Relaxed structures: Pnma Ca3SiO(001) on Pm-3m LaAlO3(110)

1 cell of Ca3SiO(001) on 3 of LaAlO3(110), with [100] along [1-11]; the film is strained by −1.4% and −1.4% in the plane and +0.8% along its normal. The learned potential PET-MAD placed the film on the substrate, for up to three pairs of terminations. DFT then relaxed up to 6 Å on each side of the interface, with the rest of the substrate held and the rest of the film rigid, and the same atoms of each slab alone.

The interface (21 Al, 42 Ca, 21 La, 77 O and 14 Si atoms), relaxed in r2SCAN+rVV10:
175
Lattice="3.7748 5.3384 0 -7.5497 5.3384 0 0 0 56" pbc="T T F"
O -5.662 4.324 6.732
O -1.887 4.324 6.732
O 1.888 4.324 6.732
O 0.001 2.528 7.633
O -3.774 7.867 7.633
O 0.001 7.867 7.633
La -3.774 5.275 7.697
La 0.001 5.275 7.697
La -3.774 10.614 7.697
Al -1.886 2.825 7.806
Al 1.889 2.824 7.806
Al -1.886 8.163 7.806
O -5.661 6.617 8.941
O -1.886 6.617 8.941
O 1.889 6.617 8.941
O -1.887 3.895 9.258
O 1.887 3.895 9.258
O -1.887 9.234 9.258
O 0 0.019 10.417
La -0.002 2.647 10.442
Al -5.661 5.342 10.416
Al -1.886 5.342 10.416
Al 1.888 5.342 10.416
O -3.774 5.357 10.417
O 0 5.357 10.417
La -3.777 7.986 10.442
La -0.002 7.985 10.442
O -1.887 1.38 11.71
O -5.662 6.718 11.71
O -1.887 6.718 11.71
O -5.66 4.064 11.825
O -1.885 4.064 11.825
O 1.889 4.064 11.825
La 0 0 13.093
O -3.775 2.669 13.093
Al -1.887 2.669 13.093
O 0 2.669 13.093
Al 1.887 2.669 13.093
La -3.775 5.338 13.093
La 0 5.338 13.093
O -3.775 8.008 13.093
Al -1.887 8.008 13.093
O -1.887 1.335 14.427
O -5.662 4.004 14.427
O -1.887 4.004 14.427
O 1.887 4.004 14.427
O -5.662 6.673 14.427
O -1.887 6.673 14.427
O 0 0 15.762
La -3.775 2.669 15.762
La 0 2.669 15.762
Al -5.662 5.338 15.762
O -3.775 5.338 15.762
Al -1.887 5.338 15.762
O 0 5.338 15.762
Al 1.887 5.338 15.762
La -3.775 8.008 15.762
O -1.887 1.335 17.096
O -5.662 4.004 17.096
O -1.887 4.004 17.096
O 1.887 4.004 17.096
O -5.662 6.673 17.096
O -1.887 6.673 17.096
La 0 0 18.431
O -3.775 2.669 18.431
Al -1.887 2.669 18.431
O 0 2.669 18.431
Al 1.887 2.669 18.431
La -3.775 5.338 18.431
La 0 5.338 18.431
O -3.775 8.008 18.431
Al -1.887 8.008 18.431
O 1.87 4.046 19.73
O -5.636 4.08 19.683
O -1.896 4.085 19.692
O -1.884 1.392 19.833
O -5.654 6.727 19.85
O -1.901 6.74 19.847
La -3.774 2.67 21.049
O 3.768 5.33 21.05
La 0.013 2.608 21.088
Al -5.684 5.321 21.137
Al -1.884 5.341 21.111
Al 1.903 5.327 21.134
O 0.011 5.392 21.122
La -3.797 8.011 21.091
O -3.78 5.365 21.169
O -1.83 3.877 22.233
O -1.9 9.17 22.21
O 1.831 3.887 22.345
O -1.877 6.532 22.642
O 1.946 6.554 22.628
O -5.729 6.548 22.669
Al -1.897 2.8 23.639
Al -1.888 8.105 23.629
O 0.024 7.919 23.711
Al 1.879 2.757 23.757
La 0.038 5.297 23.777
O -3.775 7.851 23.841
O -0.048 2.551 23.939
La -3.766 5.3 23.866
La 3.738 5.36 24.189
O -5.645 4.17 24.764
O -1.841 4.261 24.798
O 1.864 4.094 24.996
Ca -1.012 3.133 26.608
Ca -1.994 9.039 26.881
Ca 2.203 3.487 27.28
Si 0.303 0.727 27.701
O 0.209 4.55 27.948
O -3.364 7.553 27.976
Ca -1.589 6.019 28.159
Si -3.372 3.345 28.268
Ca 1.404 5.996 29.42
Ca -4.618 6.114 29.368
Ca -0.402 3.312 29.73
Ca -2.772 8.684 29.843
Ca -3.468 3.371 31.132
O -1.556 2.016 31.324
O -5.382 4.719 31.322
Si -1.579 6.038 31.321
Si 2.183 3.372 31.377
Ca 0.298 0.692 31.589
Ca -0.749 3.492 32.936
Ca -4.266 5.966 32.944
Ca 1.144 6.161 33.027
Ca -2.379 8.638 33.02
Ca 2.187 3.36 34.422
Si 0.292 0.677 34.647
Si -3.467 3.373 34.666
O 0.301 4.694 34.657
O -3.474 7.364 34.657
Ca -1.587 6.027 34.892
Ca -0.537 3.228 36.29
Ca -4.564 6.088 36.297
Ca 1.351 5.895 36.381
Ca -2.682 8.758 36.374
Ca -3.477 3.354 37.776
O -1.587 2.025 38.011
Si 2.18 3.346 38.019
O -5.361 4.693 38.012
Si -1.582 6.042 38
Ca 0.302 0.693 38.247
Ca -0.749 3.492 39.644
Ca -4.266 5.966 39.651
Ca 1.144 6.161 39.735
Ca -2.379 8.638 39.728
Ca 2.187 3.36 41.13
Si 0.292 0.677 41.355
Si -3.467 3.373 41.373
O 0.301 4.694 41.365
O -3.474 7.364 41.364
Ca -1.587 6.027 41.6
Ca -0.537 3.228 42.998
Ca -4.564 6.088 43.005
Ca 1.351 5.895 43.089
Ca -2.682 8.758 43.082
Ca -3.475 3.36 44.536
O -1.571 2.026 44.678
Si 2.181 3.351 44.726
O -5.383 4.684 44.681
Si -1.582 6.033 44.691
Ca 0.308 0.695 44.869
Ca -4.28 6.041 46.211
Ca 1.126 6.042 46.245
Ca -0.693 3.395 46.501
Ca -2.463 8.684 46.549
Si -3.467 3.37 47.833
Si 0.299 0.701 47.858
Ca 2.181 3.36 48.094
O 0.471 4.966 48.135
O -3.641 7.104 48.125
Ca -1.588 6.019 48.27
Ca -4.825 5.482 49.29
Ca 1.658 6.602 49.297

The strained slab of Pnma Ca3SiO(001) alone (42 Ca, 14 O and 14 Si atoms), relaxed in r2SCAN+rVV10:
70
Lattice="3.7748 5.3384 0 -7.5497 5.3384 0 0 0 35.84" pbc="T T F"
Ca -1.048 2.776 6.62
Ca -2.128 9.198 6.632
Ca 2.191 3.332 7.691
O 0.134 4.399 7.801
Ca -1.577 5.994 7.841
O -3.307 7.58 7.814
Si 0.297 0.651 8.066
Si -3.471 3.32 8.062
Ca -4.474 6.013 9.38
Ca 1.299 5.962 9.426
Ca -0.522 3.328 9.677
Ca -2.652 8.64 9.709
Ca -3.472 3.323 11.063
O -1.597 1.988 11.243
Si 2.189 3.326 11.221
O -5.333 4.673 11.241
Si -1.572 6.002 11.18
Ca 0.307 0.655 11.393
Ca -0.742 3.458 12.847
Ca -4.259 5.932 12.854
Ca 1.151 6.126 12.937
Ca -2.372 8.603 12.93
Ca 2.194 3.325 14.332
Si 0.299 0.643 14.557
Si -3.46 3.338 14.576
O 0.308 4.659 14.568
O -3.467 7.329 14.567
Ca -1.58 5.992 14.803
Ca -0.53 3.193 16.2
Ca -4.557 6.054 16.207
Ca 1.358 5.86 16.291
Ca -2.675 8.724 16.285
Ca -3.47 3.32 17.686
O -1.58 1.99 17.921
Si 2.187 3.312 17.93
O -5.354 4.659 17.922
Si -1.575 6.008 17.91
Ca 0.309 0.658 18.157
Ca -0.742 3.458 19.555
Ca -4.259 5.932 19.562
Ca 1.151 6.126 19.645
Ca -2.372 8.603 19.638
Ca 2.194 3.325 21.04
Si 0.299 0.643 21.265
Si -3.46 3.338 21.284
O 0.308 4.659 21.276
O -3.467 7.329 21.275
Ca -1.58 5.992 21.511
Ca -0.53 3.193 22.908
Ca -4.557 6.054 22.915
Ca 1.358 5.86 22.999
Ca -2.675 8.724 22.993
Ca -3.468 3.325 24.447
O -1.564 1.992 24.588
Si 2.188 3.317 24.636
O -5.376 4.649 24.592
Si -1.575 5.999 24.602
Ca 0.315 0.66 24.779
Ca -4.273 6.006 26.122
Ca 1.133 6.008 26.155
Ca -0.686 3.361 26.411
Ca -2.456 8.649 26.459
Si -3.46 3.335 27.743
Si 0.306 0.667 27.768
Ca 2.188 3.325 28.005
O 0.478 4.931 28.045
O -3.634 7.07 28.035
Ca -1.581 5.984 28.18
Ca -4.818 5.448 29.201
Ca 1.665 6.568 29.208

The interface (21 Al, 42 Ca, 21 La, 77 O and 14 Si atoms), relaxed in r2SCAN+rVV10:
175
Lattice="3.7748 5.3384 0 -7.5497 5.3384 0 0 0 56" pbc="T T F"
O -5.662 4.324 6.751
O -1.887 4.324 6.751
O 1.888 4.324 6.751
O 0.001 2.528 7.652
La -3.774 5.275 7.716
La 0.001 5.275 7.716
O -3.774 7.867 7.652
O 0.001 7.867 7.652
La -3.774 10.614 7.716
Al -1.886 2.825 7.825
Al 1.889 2.824 7.825
Al -1.886 8.163 7.825
O -5.661 6.617 8.96
O -1.886 6.617 8.96
O 1.889 6.617 8.96
O -1.887 3.895 9.277
O 1.887 3.895 9.277
O -1.887 9.234 9.277
O 0 0.019 10.436
Al -5.661 5.342 10.435
Al -1.886 5.342 10.435
Al 1.888 5.342 10.435
O -3.774 5.357 10.436
O 0 5.357 10.436
La -0.002 2.647 10.461
La -3.777 7.986 10.461
La -0.002 7.985 10.461
O -1.887 1.38 11.729
O -5.662 6.718 11.729
O -1.887 6.718 11.729
O -5.66 4.064 11.844
O -1.885 4.064 11.844
O 1.889 4.064 11.844
La 0 0 13.111
O -3.775 2.669 13.111
Al -1.887 2.669 13.111
O 0 2.669 13.111
Al 1.887 2.669 13.111
La -3.775 5.338 13.111
La 0 5.338 13.111
O -3.775 8.008 13.111
Al -1.887 8.008 13.111
O -1.887 1.335 14.446
O -5.662 4.004 14.446
O -1.887 4.004 14.446
O 1.887 4.004 14.446
O -5.662 6.673 14.446
O -1.887 6.673 14.446
O 0 0 15.781
La -3.775 2.669 15.781
La 0 2.669 15.781
Al -5.662 5.338 15.781
O -3.775 5.338 15.781
Al -1.887 5.338 15.781
O 0 5.338 15.781
Al 1.887 5.338 15.781
La -3.775 8.008 15.781
O -1.887 1.335 17.115
O -5.662 4.004 17.115
O -1.887 4.004 17.115
O 1.887 4.004 17.115
O -5.662 6.673 17.115
O -1.887 6.673 17.115
La 0 0 18.45
O -3.775 2.669 18.45
Al -1.887 2.669 18.45
O 0 2.669 18.45
Al 1.887 2.669 18.45
La -3.775 5.338 18.45
La 0 5.338 18.45
O -3.775 8.008 18.45
Al -1.887 8.008 18.45
O -1.868 4.072 19.714
O 1.88 4.079 19.712
O -5.672 4.046 19.751
O -5.662 6.726 19.848
O -1.889 1.4 19.851
O -1.885 6.729 19.858
O 0.006 0.036 21.13
La -0.004 2.636 21.081
La -3.783 2.712 21.12
O -3.78 5.329 21.069
Al -1.915 5.338 21.14
Al 1.908 5.344 21.104
O 0.006 5.392 21.146
La -3.765 7.944 21.129
Al -5.649 5.33 21.163
O -1.844 3.879 22.265
O 1.899 3.909 22.274
O -1.951 9.24 22.369
O -5.637 6.572 22.624
O -1.925 6.585 22.644
O 1.916 6.581 22.636
Al -1.864 2.833 23.72
Al 1.865 2.797 23.667
La 0.037 5.314 23.66
O 0.015 2.575 23.768
O 0.032 7.914 23.85
Al -1.899 8.09 23.763
O -3.838 7.896 23.921
La -3.742 10.629 23.851
La -3.82 5.319 24.343
O -1.803 4.29 24.838
O 1.897 4.272 24.851
O -5.711 4.055 25.026
Ca -5.039 8.325 26.666
Ca -1.165 5.137 26.848
Ca -1.735 8.668 27.273
Si -3.751 5.894 27.817
O -0.094 6.999 27.941
Ca 1.981 5.95 28.037
O -3.817 9.709 27.958
Si 0.09 3.091 28.271
Ca -2.909 3.281 29.442
Ca -6.412 5.794 29.404
Ca -0.983 6.048 29.802
Ca -4.47 8.5 29.774
Ca -0.003 3.111 31.141
O -1.903 4.479 31.315
Si 1.878 5.794 31.317
O -5.635 7.123 31.328
Si -1.845 8.52 31.376
Ca -3.803 5.76 31.555
Ca -2.717 3.006 32.941
Ca -6.762 5.853 32.934
Ca -0.833 5.675 33.017
Ca -4.873 8.518 33.024
Ca -1.884 8.468 34.419
Si -3.761 5.811 34.644
Si -0.006 3.117 34.663
O 0.004 7.132 34.654
O -3.77 9.802 34.654
Ca 1.893 5.798 34.89
Ca -2.932 3.246 36.294
Ca -6.442 5.741 36.287
Ca -1.047 5.92 36.371
Ca -4.553 8.411 36.378
Ca 0.008 3.133 37.773
O -1.882 4.463 38.009
Si 1.88 5.789 37.997
O -5.659 7.133 38.008
Si -1.873 8.479 38.016
Ca -3.773 5.795 38.244
Ca -2.717 3.006 39.648
Ca -6.762 5.853 39.641
Ca -0.833 5.675 39.725
Ca -4.873 8.518 39.732
Ca -1.884 8.468 41.127
Si -0.006 3.117 41.371
Si -3.761 5.811 41.352
O 0.004 7.132 41.361
O -3.77 9.802 41.362
Ca 1.893 5.798 41.597
Ca -2.932 3.246 43.002
Ca -6.442 5.741 42.995
Ca -1.047 5.92 43.079
Ca -4.553 8.411 43.086
Ca 0.045 3.183 44.544
O -1.893 4.469 44.682
Si 1.858 5.754 44.669
O -5.647 7.126 44.681
Si -1.893 8.452 44.713
Ca -3.771 5.795 44.875
Ca -2.814 2.928 46.189
Ca -6.794 5.74 46.186
Ca -0.96 5.685 46.562
Ca -4.813 8.407 46.565
Si -0.052 3.052 47.818
Si -3.816 5.739 47.875
O 0.13 7.273 48.089
Ca -1.929 8.403 48.069
O -3.684 9.97 48.088
Ca 1.784 5.646 48.283
Ca -2.514 3.567 49.281
Ca -6.296 6.239 49.28

The strained slab of Pnma Ca3SiO(001) alone (42 Ca, 14 O and 14 Si atoms), relaxed in r2SCAN+rVV10:
70
Lattice="3.7748 5.3384 0 -7.5497 5.3384 0 0 0 35.84" pbc="T T F"
Ca -1.208 5.37 6.638
Ca -4.996 8.049 6.639
Ca -1.744 8.628 7.69
O -0.082 7.004 7.837
O -3.83 9.654 7.838
Ca 1.99 5.902 7.857
Si 0.088 3.213 8.049
Si -3.675 5.898 8.066
Ca -2.772 3.256 9.373
Ca -6.466 5.87 9.37
Ca -0.893 6.008 9.722
Ca -4.497 8.558 9.725
Ca 0.048 3.153 11.059
O -1.832 4.48 11.236
Si 1.949 5.842 11.187
O -5.625 7.16 11.236
Si -1.806 8.54 11.232
Ca -3.757 5.779 11.393
Ca -6.717 5.877 12.845
Ca -2.672 3.031 12.852
Ca -0.787 5.699 12.928
Ca -4.827 8.542 12.935
Ca -1.838 8.492 14.33
Si 0.04 3.142 14.574
Si -3.716 5.835 14.555
O 0.05 7.157 14.565
O -3.724 9.826 14.566
Ca 1.939 5.822 14.801
Ca -2.886 3.27 16.205
Ca -6.396 5.766 16.198
Ca -1.001 5.945 16.283
Ca -4.507 8.435 16.289
Ca 0.053 3.157 17.684
O -1.837 4.487 17.92
Si 1.926 5.813 17.908
O -5.613 7.157 17.919
Si -1.828 8.503 17.928
Ca -3.727 5.819 18.155
Ca -2.672 3.031 19.56
Ca -0.787 5.699 19.636
Ca -6.717 5.877 19.552
Ca -4.827 8.542 19.643
Ca -1.838 8.492 21.038
Si 0.04 3.142 21.282
Si -3.716 5.835 21.263
O 0.05 7.157 21.273
O -3.724 9.826 21.273
Ca 1.939 5.822 21.509
Ca -2.886 3.27 22.913
Ca -6.396 5.766 22.906
Ca -1.001 5.945 22.99
Ca -4.507 8.435 22.997
Ca 0.09 3.207 24.455
O -1.847 4.494 24.593
Si 1.904 5.778 24.58
O -5.602 7.15 24.593
Si -1.847 8.476 24.624
Ca -3.725 5.819 24.786
Ca -2.768 2.952 26.101
Ca -6.748 5.764 26.097
Ca -0.915 5.71 26.473
Ca -4.767 8.431 26.476
Si -0.007 3.076 27.729
Si -3.77 5.763 27.786
O 0.176 7.298 28
Ca -1.883 8.427 27.98
O -3.638 9.994 27.999
Ca 1.829 5.67 28.194
Ca -2.469 3.591 29.192
Ca -6.25 6.263 29.191

The interface (21 Al, 42 Ca, 21 La, 77 O and 14 Si atoms), relaxed in r2SCAN+rVV10:
175
Lattice="3.7748 5.3384 0 -7.5497 5.3384 0 0 0 56" pbc="T T F"
O -5.662 4.324 6.74
O -1.887 4.324 6.74
O 1.888 4.324 6.74
O 0.001 2.528 7.641
O -3.774 7.867 7.641
O 0.001 7.867 7.641
La -3.774 5.275 7.705
La 0.001 5.275 7.705
La -3.774 10.614 7.705
Al -1.886 2.825 7.814
Al 1.889 2.824 7.814
Al -1.886 8.163 7.814
O -5.661 6.617 8.949
O -1.886 6.617 8.949
O 1.889 6.617 8.949
O -1.887 3.895 9.266
O 1.887 3.895 9.266
O -1.887 9.234 9.266
O 0 0.019 10.425
La -0.002 2.647 10.45
Al -5.661 5.342 10.424
Al -1.886 5.342 10.424
Al 1.888 5.342 10.424
O -3.774 5.357 10.425
O 0 5.357 10.425
La -3.777 7.986 10.45
La -0.002 7.985 10.45
O -1.887 1.38 11.718
O -5.662 6.718 11.718
O -1.887 6.718 11.718
O -5.66 4.064 11.832
O -1.885 4.064 11.832
O 1.889 4.064 11.832
La 0 0 13.1
O -3.775 2.669 13.1
Al -1.887 2.669 13.1
O 0 2.669 13.1
Al 1.887 2.669 13.1
La -3.775 5.338 13.1
La 0 5.338 13.1
O -3.775 8.008 13.1
Al -1.887 8.008 13.1
O -1.887 1.335 14.435
O -5.662 4.004 14.435
O -1.887 4.004 14.435
O 1.887 4.004 14.435
O -5.662 6.673 14.435
O -1.887 6.673 14.435
O 0 0 15.77
La -3.775 2.669 15.77
La 0 2.669 15.77
Al -5.662 5.338 15.77
O -3.775 5.338 15.77
Al -1.887 5.338 15.77
O 0 5.338 15.77
Al 1.887 5.338 15.77
La -3.775 8.008 15.77
O -1.887 1.335 17.104
O -5.662 4.004 17.104
O -1.887 4.004 17.104
O 1.887 4.004 17.104
O -5.662 6.673 17.104
O -1.887 6.673 17.104
La 0 0 18.439
O -3.775 2.669 18.439
Al -1.887 2.669 18.439
O 0 2.669 18.439
Al 1.887 2.669 18.439
La -3.775 5.338 18.439
La 0 5.338 18.439
O -3.775 8.008 18.439
Al -1.887 8.008 18.439
O -1.897 4.045 19.741
O -5.67 4.078 19.701
O 1.907 4.071 19.704
O -1.886 1.39 19.847
O -5.664 6.738 19.84
O -1.885 6.726 19.837
O 0.006 0.054 21.137
La -0.008 2.709 21.109
Al -5.641 5.344 21.094
O -0.005 5.326 21.063
Al 1.861 5.337 21.128
O -3.768 5.375 21.118
La 0.011 7.945 21.116
La -3.778 7.974 21.069
Al -1.875 5.329 21.151
O 1.931 3.88 22.254
O -1.873 9.247 22.263
O -1.954 3.9 22.36
O -5.631 6.58 22.625
O -1.858 6.573 22.612
O 1.846 6.584 22.633
Al 1.913 2.829 23.707
La -7.514 5.314 23.652
Al -1.909 8.137 23.657
O 0.033 2.575 23.83
Al -1.897 2.75 23.758
La -3.739 5.29 23.84
O -3.757 7.913 23.755
O -0.064 7.895 23.923
La -0.037 5.319 24.3
O -5.651 4.274 24.84
O 1.971 4.282 24.827
O -1.927 4.065 25.012
Ca -1.232 8.313 26.642
Ca 2.608 5.128 26.835
Ca -1.702 3.343 27.262
O -0.072 1.661 27.921
O -3.797 4.371 27.936
Si 0.042 5.891 27.85
Ca -5.547 5.955 27.999
Si -3.659 8.429 28.258
Ca -2.638 5.784 29.43
Ca 0.887 3.261 29.466
Ca -0.678 8.483 29.73
Ca -0.975 0.705 29.763
Ca -3.759 8.447 31.133
O 1.903 4.49 31.311
Si -5.631 5.821 31.301
O -1.83 7.139 31.324
Si -1.824 3.184 31.369
Ca -0.007 5.76 31.54
Ca 3.008 5.735 32.935
Ca -1.025 8.599 32.928
Ca 1.12 3.068 33.011
Ca -2.907 5.929 33.018
Ca -1.863 3.128 34.413
O 0.025 1.794 34.648
O -3.75 4.462 34.649
Si 0.016 5.784 34.638
Si -3.743 8.48 34.657
Ca -5.637 5.795 34.884
Ca 2.711 5.857 36.288
Ca -0.812 8.335 36.281
Ca 0.817 3.188 36.366
Ca -2.7 5.663 36.372
Ca -3.753 8.461 37.767
Si -1.871 3.115 38.011
O 1.913 4.462 38.003
Si -5.633 5.811 37.991
O -1.863 7.132 38.002
Ca 0.027 5.8 38.238
Ca 3.008 5.735 39.643
Ca -1.025 8.599 39.635
Ca 1.12 3.068 39.719
Ca -2.907 5.929 39.726
Ca -1.863 3.128 41.121
Si 0.016 5.784 41.346
O 0.025 1.794 41.356
O -3.75 4.462 41.356
Si -3.743 8.48 41.365
Ca -5.637 5.795 41.592
Ca 2.711 5.857 42.996
Ca -0.812 8.335 42.989
Ca 0.817 3.188 43.073
Ca -2.7 5.663 43.08
Ca -3.71 8.519 44.531
Si -1.888 3.092 44.713
O 1.897 4.458 44.675
Si -5.666 5.759 44.667
O -1.862 7.113 44.674
Ca 0.034 5.806 44.871
Ca 0.999 2.943 46.219
Ca -2.989 5.763 46.221
Ca 2.858 5.705 46.524
Ca -1.003 8.435 46.52
Si -3.794 8.405 47.815
Si -0.012 5.749 47.872
O 0.157 1.939 48.101
Ca -1.915 3.055 48.081
O -3.659 4.639 48.102
Ca -5.749 5.637 48.312
Ca 1.292 3.586 49.285
Ca -2.484 6.259 49.286

The strained slab of Pnma Ca3SiO(001) alone (42 Ca, 14 O and 14 Si atoms), relaxed in r2SCAN+rVV10:
70
Lattice="3.7748 5.3384 0 -7.5497 5.3384 0 0 0 35.84" pbc="T T F"
Ca 2.578 5.354 6.628
Ca -1.214 8.033 6.626
Ca -1.719 3.298 7.661
O -0.069 1.659 7.819
O -3.815 4.307 7.818
Ca -5.534 5.909 7.835
Si -3.671 8.544 8.05
Si 0.11 5.885 8.063
Ca 1.008 3.24 9.404
Ca -2.683 5.848 9.409
Ca -0.887 0.658 9.688
Ca -4.486 3.2 9.685
Ca -3.713 8.485 11.058
Si -1.789 3.201 11.228
O 1.969 4.491 11.238
Si -5.565 5.862 11.181
O -1.821 7.173 11.238
Ca 0.038 5.78 11.397
Ca -0.979 8.626 12.846
Ca 1.165 3.094 12.93
Ca 3.053 5.761 12.853
Ca -2.862 5.956 12.937
Ca -1.818 3.155 14.332
O 0.07 1.82 14.566
O -3.704 4.488 14.567
Si 0.061 5.81 14.557
Si -3.698 8.506 14.575
Ca -5.592 5.822 14.802
Ca 2.756 5.883 16.207
Ca -0.767 8.361 16.2
Ca 0.862 3.215 16.284
Ca -2.655 5.69 16.291
Ca -3.708 8.488 17.686
Si -1.826 3.141 17.929
O 1.958 4.488 17.922
Si -5.588 5.837 17.91
O -1.818 7.158 17.92
Ca 0.072 5.826 18.156
Ca 1.165 3.094 19.638
Ca 3.053 5.761 19.561
Ca -2.862 5.956 19.645
Ca -0.979 8.626 19.554
Ca -1.818 3.155 21.04
O 0.07 1.82 21.274
O -3.704 4.488 21.275
Si 0.061 5.81 21.265
Si -3.698 8.506 21.283
Ca -5.592 5.822 21.51
Ca 2.756 5.883 22.915
Ca -0.767 8.361 22.907
Ca 0.862 3.215 22.992
Ca -2.655 5.69 22.999
Ca -3.665 8.546 24.45
Si -1.843 3.119 24.631
O 1.942 4.485 24.593
Si -5.621 5.786 24.586
O -1.817 7.14 24.593
Ca 0.079 5.833 24.79
Ca 1.044 2.969 26.138
Ca -2.944 5.789 26.14
Ca 2.904 5.732 26.442
Ca -0.958 8.462 26.439
Si -3.749 8.432 27.733
Si 0.033 5.775 27.791
O 0.202 1.966 28.02
Ca -1.87 3.081 28
O -3.614 4.665 28.02
Ca -5.704 5.663 28.231
Ca 1.337 3.612 29.203
Ca -2.439 6.286 29.204
